Relaxed point defects in FePd (P4/mmm)

Each is one defect in a periodic cell, named by the atoms that it adds and removes. Nearby atoms may have rearranged, and its site needn't be the most stable one. Unless it was free, the lattice is the bulk crystal's, which may come from another functional.

One interstitial H atom (Fe16HPd16, net moment 54 μB), relaxed in r2SCAN with the lattice free:
33
Lattice="-5.3907 -5.3907 0 -5.3907 5.3907 0 16.1722 0 -7.5463" pbc="T T T"
Fe 8.097 -2.686 -7.53
Fe 10.756 -2.651 -7.53
Fe 8.132 -0.027 -7.53
Fe 10.791 0.008 -7.53
Fe 13.488 0.008 -7.53
H 6.749 1.356 -7.53
Fe 8.132 2.74 -7.53
Fe 10.791 2.705 -7.53
Fe 10.756 5.363 -7.53
Pd 6.749 -4.034 -5.646
Pd 4.053 -1.339 -5.632
Pd 6.749 -1.343 -5.637
Pd 9.444 -1.339 -5.632
Pd 4.049 1.356 -5.637
Pd 6.749 1.356 -5.626
Pd 9.448 1.356 -5.637
Pd 6.749 4.056 -5.637
Fe 0.011 -2.687 -3.755
Fe 2.705 -2.687 -3.755
Fe -2.685 0.009 -3.755
Fe 0.011 0.009 -3.759
Fe 2.705 0.009 -3.759
Fe 5.401 0.009 -3.755
Fe 0.011 2.704 -3.759
Fe 2.705 2.704 -3.759
Pd -1.333 -4.034 -1.876
Pd -4.033 -1.335 -1.876
Pd -1.337 -1.339 -1.882
Pd 1.358 -1.343 -1.876
Pd -4.033 1.356 -1.867
Pd -1.341 1.356 -1.876
Pd 1.358 1.356 -1.887
Pd -1.337 4.052 -1.882
